Relaxed surfaces of AlZn (R-3m)

Miller indices refer to the conventional cell with roughly a = 2.8 Å, c = 27.2 Å. A slab's termination, or an adsorbate's site, needn't be the most stable one. Unless it was free, the lattice is the bulk crystal's, which may come from another functional.

A (0001) slab (2 Al and 2 Zn atoms), relaxed in RPBE:
4
Lattice="2.8699 0 0 -1.4349 2.4854 0 0 0 20.8595" pbc="T T F"
Zn 0 0 6.926
Al 0 1.657 9.274
Al 1.435 0.828 11.585
Zn 0 0 13.934

A (0001) slab with Cl added as an adsorbate (6 Al, 1 Cl and 6 Zn atoms), relaxed in RPBE with the first 6 atoms held:
13
Lattice="0 4.9707 0 -4.3048 2.4854 0 0 0 20.8595" pbc="T T F"
Zn 0 0 5.676
Zn -1.435 2.485 5.676
Zn -2.87 4.971 5.676
Al -2.87 1.657 8.024
Al 0 1.657 8.024
Al -1.435 4.142 8.024
Al -2.847 3.328 10.457
Al -0.025 3.328 10.457
Al -1.436 5.772 10.457
Zn -1.435 2.358 12.787
Zn -4.194 2.55 12.787
Zn -2.98 5.035 12.784
Cl -1.434 4.141 14.688

A (0001) slab with Cl added as an adsorbate (6 Al, 1 Cl and 6 Zn atoms), relaxed in RPBE with the first 6 atoms held:
13
Lattice="0 4.9707 0 -4.3048 2.4854 0 0 0 20.8595" pbc="T T F"
Zn 0 0 5.676
Zn -1.435 2.485 5.676
Zn -2.87 4.971 5.676
Al -2.87 1.657 8.024
Al 0 1.657 8.024
Al -1.435 4.142 8.024
Al -2.87 3.314 10.444
Al 0 3.314 10.444
Al -1.435 0.828 10.592
Zn -4.226 2.44 12.864
Zn -1.435 2.577 12.864
Zn -2.949 4.925 12.864
Cl -1.435 0.828 14.834

A (0001) slab with Cl added as an adsorbate (6 Al, 1 Cl and 6 Zn atoms), relaxed in RPBE with the first 6 atoms held:
13
Lattice="0 4.9707 0 -4.3048 2.4854 0 0 0 20.8595" pbc="T T F"
Zn 0 0 5.676
Zn -1.435 2.485 5.676
Zn -2.87 4.971 5.676
Al -2.87 1.657 8.024
Al 0 1.657 8.024
Al -1.435 4.142 8.024
Al -1.42 0.82 10.511
Al -2.885 3.305 10.511
Al 0 3.331 10.511
Zn -1.435 2.485 12.783
Zn -2.87 4.971 12.783
Zn 0 0 13.036
Cl 0 0 15.255
